Relaxed crystal structures

KCo3O6 (Cmcm), relaxed in r2SCAN:
{"group": "Cmcm", "cell": {"a": 8.392, "b": 4.849, "c": 12.633}, "sites": [["Co", "4a", 0, 0, 0], ["Co", "8e", 0.333, 0, 0], ["O", "8f", 0, 0.3331, 0.0746], ["O", "16h", 0.3336, 0.3334, 0.075], ["K", "4c", 0, 0.6622, 0.25]]}

KRh3O6 (Cmcm), relaxed in r2SCAN:
{"group": "Cmcm", "cell": {"a": 9.162, "b": 5.296, "c": 12.461}, "sites": [["Rh", "4a", 0, 0, 0], ["Rh", "8e", 0.3319, 0, 0], ["O", "8f", 0, 0.3347, 0.0756], ["O", "16h", 0.3341, 0.3324, 0.0779], ["K", "4c", 0, 0.6647, 0.25]]}

CsCo3O6 (P63/mcm), relaxed in r2SCAN:
{"group": "P6_3/mcm", "cell": {"a": 4.854, "c": 14.085}, "sites": [["Co", "2b", 0, 0, 0], ["Co", "4d", "1/3", "2/3", 0], ["O", "12k", 0.335, 0, 0.0671], ["Cs", "2a", 0, 0, 0.25]]}

CsPt3O6 (Cmcm), relaxed in r2SCAN:
{"group": "Cmcm", "cell": {"a": 9.721, "b": 5.375, "c": 13.645}, "sites": [["Pt", "4a", 0, 0, 0], ["Pt", "8e", 0.3337, 0, 0], ["O", "8f", 0, 0.3327, 0.0683], ["O", "16h", 0.3241, 0.3337, 0.0707], ["Cs", "4c", 0, 0.6871, 0.25]]}

CsPb3O6 (Cmcm), relaxed in r2SCAN:
{"group": "Cmcm", "cell": {"a": 10.261, "b": 5.925, "c": 14.581}, "sites": [["Pb", "4a", 0, 0, 0], ["Pb", "8e", 0.3326, 0, 0], ["O", "8f", 0, 0.336, 0.0741], ["O", "16h", 0.3346, 0.3321, 0.0738], ["Cs", "4c", 0, 0.664, 0.25]]}

KRh3O6 (P-6m2), relaxed in r2SCAN:
{"group": "P-6m2", "cell": {"a": 9.17, "c": 12.67}, "sites": [["Rh", "2g", 0, 0, 0.2482], ["Rh", "2h", "1/3", "2/3", 0.2579], ["Rh", "2i", "2/3", "1/3", 0.2551], ["Rh", "12o", 0.3337, -0.0003, 0.2525], ["O", "6n", 0.1127, 0.8873, 0.1809], ["O", "6n", 0.4427, 0.5573, 0.1783], ["O", "6n", 0.777, 0.223, 0.1776], ["O", "6n", 0.2213, 0.7787, 0.3343], ["O", "6n", 0.5557, 0.4443, 0.3295], ["O", "6n", 0.8894, 0.1106, 0.3283], ["K", "1c", "1/3", "2/3", 0], ["K", "1e", "2/3", "1/3", 0], ["K", "1b", 0, 0, 0.5], ["K", "3k", 0.468, 0.532, 0.5]]}
